Relaxed structures: Fm-3m NiSi2(110) on Fd-3m Ca2Ta2O7(110)

4 cells of NiSi2(110) on 1 of Ca2Ta2O7(110), with [1-10] along [1-10]; the film is strained by −3.1% and −3.1% in the plane and +3.0% along its normal. The learned potential PET-MAD placed the film on the substrate, for up to three pairs of terminations. DFT then relaxed up to 6 Å on each side of the interface, with the rest of the substrate held and the rest of the film rigid, and the same atoms of each slab alone.

The interface (20 Ca, 28 Ni, 70 O, 56 Si and 20 Ta atoms), relaxed in r2SCAN+rVV10:
194
Lattice="7.3624 0 0 0 10.412 0 0 0 48" pbc="T T F"
O 1.496 2.85 7.449
O 5.858 2.854 7.451
Ta 7.36 3.796 7.947
Ca 3.674 3.957 7.957
O 1.374 5.404 8.206
O 5.997 5.409 8.205
O 3.683 6.171 9.365
Ca 1.878 1.303 9.57
Ca 5.479 1.301 9.572
O 3.678 2.781 9.715
O 7.361 3.283 9.748
O 0.001 7.269 9.674
O 3.68 10.106 9.704
Ta 1.757 6.418 9.76
Ta 5.605 6.418 9.761
O 7.361 0.306 9.9
O 2.258 7.916 10.915
O 5.108 7.92 10.917
O 1.47 5.216 11.145
O 5.891 5.217 11.145
Ta 3.681 9.238 11.322
Ca 0 9.182 11.455
Ta 0 3.818 11.621
Ca 3.681 3.782 11.678
O 2.255 0.044 11.983
O 5.104 0.046 11.984
O 1.455 2.666 11.966
O 5.905 2.667 11.966
O 0 0.595 13.379
Ta 1.841 1.302 13.379
Ta 5.522 1.302 13.379
O 3.681 2.008 13.379
O 0 4.611 13.379
O 3.681 5.206 13.379
Ca 1.841 6.508 13.379
Ca 5.522 6.508 13.379
O 0 7.809 13.379
O 3.681 8.404 13.379
O 2.261 0 14.799
O 5.101 0 14.799
O 1.42 2.603 14.799
O 5.943 2.603 14.799
Ta 0 3.905 15.219
Ca 3.681 3.905 15.219
Ca 0 9.111 15.219
Ta 3.681 9.111 15.219
O 1.42 5.206 15.64
O 5.943 5.206 15.64
O 2.261 7.809 15.64
O 5.101 7.809 15.64
O 0 0 17.06
Ca 1.841 1.302 17.06
Ca 5.522 1.302 17.06
O 3.681 2.603 17.06
O 0 3.198 17.06
O 3.681 5.801 17.06
Ta 1.841 6.508 17.06
Ta 5.522 6.508 17.06
O 0 7.214 17.06
O 3.681 9.817 17.06
O 1.42 5.206 18.48
O 5.943 5.206 18.48
O 2.261 7.809 18.48
O 5.101 7.809 18.48
Ta 0 3.905 18.901
Ca 3.681 3.905 18.901
Ca 0 9.111 18.901
Ta 3.681 9.111 18.901
O 2.261 0 19.321
O 5.101 0 19.321
O 1.42 2.603 19.321
O 5.943 2.603 19.321
O 0 0.622 20.714
Ta 1.848 1.261 20.708
Ta 5.514 1.261 20.708
O 3.681 2.029 20.709
O 3.681 5.264 20.688
Ca 1.881 6.621 20.674
Ca 5.483 6.62 20.673
O 3.681 8.46 20.743
O 0 4.612 20.758
O 0 7.847 20.762
O 2.254 0.031 22.133
O 5.109 0.031 22.133
O 1.441 2.633 22.141
O 5.922 2.633 22.141
Ca 3.681 3.797 22.351
Ta 0 3.781 22.555
Ca 0 9.192 22.665
Ta 3.682 9.267 22.813
O 1.497 5.234 22.949
O 5.866 5.234 22.949
O 2.25 7.915 23.148
O 5.113 7.916 23.149
O 0 0.293 24.187
O 3.682 2.804 24.287
Ta 1.766 6.442 24.299
Ta 5.597 6.442 24.299
Ca 1.864 1.345 24.448
Ca 5.5 1.345 24.448
O 0 3.325 24.419
O 3.681 10.102 24.427
O 0.001 7.242 24.467
O 3.682 6.209 24.744
O 1.379 5.294 25.811
O 5.984 5.294 25.811
Ca 3.682 4.082 25.993
Ta 0.001 3.963 26.348
O 1.595 2.688 26.482
O 5.769 2.688 26.483
Si 1.833 2.567 28.178
Si 5.532 2.567 28.179
Si 1.831 0.196 28.837
Si 5.535 0.196 28.837
Ni 0.001 3.894 28.844
Si 1.876 5.24 28.84
Si 5.489 5.24 28.84
Si 1.85 7.674 28.791
Si 5.516 7.674 28.791
Ni 3.683 9.12 28.84
Ni 3.682 3.82 28.879
Ni 0.002 9.095 28.856
Si 0.002 2.621 30.741
Si 0.002 7.825 30.713
Si 3.683 7.839 30.698
Si 0.002 10.378 30.706
Si 3.683 10.396 30.693
Si 3.683 2.598 30.763
Si 0.002 5.117 30.755
Si 3.683 5.096 30.751
Ni 1.835 1.251 30.944
Ni 5.531 1.251 30.944
Ni 1.848 6.483 30.874
Ni 5.517 6.483 30.874
Si 1.839 2.569 32.73
Si 5.527 2.569 32.73
Si 1.845 7.767 32.742
Si 5.522 7.767 32.742
Ni 0.002 9.076 32.745
Ni 3.683 9.086 32.735
Ni 0.002 3.911 32.787
Ni 3.683 3.905 32.791
Si 1.845 5.224 32.752
Si 5.521 5.224 32.752
Si 1.839 10.409 32.777
Si 5.527 10.409 32.777
Ni 1.842 1.295 34.699
Ni 5.523 1.295 34.699
Si 0.003 2.631 34.7
Si 3.684 2.631 34.7
Si 0.001 5.164 34.698
Si 3.682 5.164 34.698
Ni 1.842 6.501 34.699
Ni 5.523 6.501 34.699
Si 0.003 7.837 34.7
Si 3.684 7.837 34.7
Si 0.001 10.37 34.698
Si 3.682 10.37 34.698
Si 1.842 0.012 36.623
Si 5.524 0.012 36.623
Si 1.842 2.579 36.62
Si 5.523 2.579 36.62
Ni 0.001 3.899 36.622
Ni 3.682 3.899 36.622
Si 1.842 5.218 36.623
Si 5.524 5.218 36.623
Si 1.842 7.785 36.62
Si 5.523 7.785 36.62
Ni 0.001 9.105 36.622
Ni 3.682 9.105 36.622
Ni 1.843 1.298 38.464
Ni 5.524 1.298 38.464
Ni 1.843 6.504 38.464
Ni 5.524 6.504 38.464
Si 0.003 2.626 38.618
Si 3.684 2.626 38.618
Si 0.003 5.176 38.615
Si 3.685 5.176 38.615
Si 0.003 7.832 38.618
Si 3.684 7.832 38.618
Si 0.003 10.382 38.615
Si 3.685 10.382 38.615
Ni 0.004 3.903 40.454
Ni 3.685 3.903 40.454
Ni 0.004 9.109 40.454
Ni 3.685 9.109 40.454
Si 1.846 0.093 40.561
Si 5.527 0.093 40.561
Si 1.846 2.506 40.563
Si 5.527 2.506 40.563
Si 1.846 5.299 40.561
Si 5.527 5.299 40.561
Si 1.846 7.712 40.563
Si 5.527 7.712 40.563

The strained slab of Fm-3m NiSi2(110) alone (28 Ni and 56 Si atoms), relaxed in r2SCAN+rVV10:
84
Lattice="7.3624 0 0 0 10.412 0 0 0 25.6" pbc="T T F"
Si 1.843 0.078 6.935
Si 5.524 0.078 6.935
Si 1.843 2.486 6.935
Si 5.524 2.485 6.935
Si 1.843 5.284 6.935
Si 5.524 5.284 6.935
Si 1.843 7.691 6.935
Si 5.524 7.691 6.935
Ni 0.003 3.885 7
Ni 3.684 3.885 7
Ni 0.003 9.091 7
Ni 3.684 9.091 7
Si 0.002 2.616 8.855
Si 3.684 2.616 8.855
Si 0.002 5.154 8.855
Si 3.684 5.154 8.855
Si 0.003 7.822 8.855
Si 3.684 7.822 8.855
Si 0.003 10.36 8.855
Si 3.684 10.36 8.855
Ni 1.843 1.282 9.001
Ni 5.524 1.282 9.001
Ni 1.843 6.488 9.001
Ni 5.524 6.488 9.001
Ni 0.002 3.885 10.849
Ni 3.683 3.885 10.849
Ni 0.002 9.091 10.849
Ni 3.683 9.091 10.849
Si 1.843 0.007 10.867
Si 5.524 0.007 10.867
Si 1.843 2.557 10.867
Si 5.524 2.557 10.867
Si 1.843 5.213 10.867
Si 5.524 5.213 10.867
Si 1.843 7.763 10.867
Si 5.524 7.763 10.867
Ni 1.842 1.282 12.801
Ni 5.523 1.282 12.801
Si 0.003 2.618 12.802
Si 3.684 2.618 12.802
Si 0.001 5.152 12.8
Si 3.682 5.152 12.8
Ni 1.842 6.488 12.801
Ni 5.523 6.488 12.801
Si 0.003 7.824 12.802
Si 3.684 7.824 12.802
Si 0.001 10.358 12.8
Si 3.682 10.358 12.8
Si 1.842 0 14.725
Si 5.524 0 14.725
Si 1.842 2.566 14.723
Si 5.523 2.566 14.723
Ni 0.001 3.886 14.724
Ni 3.682 3.886 14.724
Si 1.842 5.205 14.725
Si 5.524 5.205 14.725
Si 1.842 7.772 14.723
Si 5.523 7.772 14.723
Ni 0.001 9.092 14.724
Ni 3.682 9.092 14.724
Ni 1.843 1.285 16.567
Ni 5.524 1.285 16.567
Ni 1.843 6.491 16.567
Ni 5.524 6.491 16.567
Si 0.003 2.613 16.72
Si 3.684 2.613 16.72
Si 0.003 5.164 16.717
Si 3.685 5.164 16.717
Si 0.003 7.819 16.72
Si 3.684 7.819 16.72
Si 0.003 10.37 16.717
Si 3.685 10.37 16.717
Ni 0.004 3.891 18.556
Ni 3.685 3.891 18.556
Ni 0.004 9.097 18.556
Ni 3.685 9.097 18.556
Si 1.846 0.081 18.664
Si 5.527 0.081 18.664
Si 1.846 2.493 18.665
Si 5.527 2.493 18.665
Si 1.846 5.287 18.664
Si 5.527 5.287 18.664
Si 1.846 7.699 18.665
Si 5.527 7.699 18.665
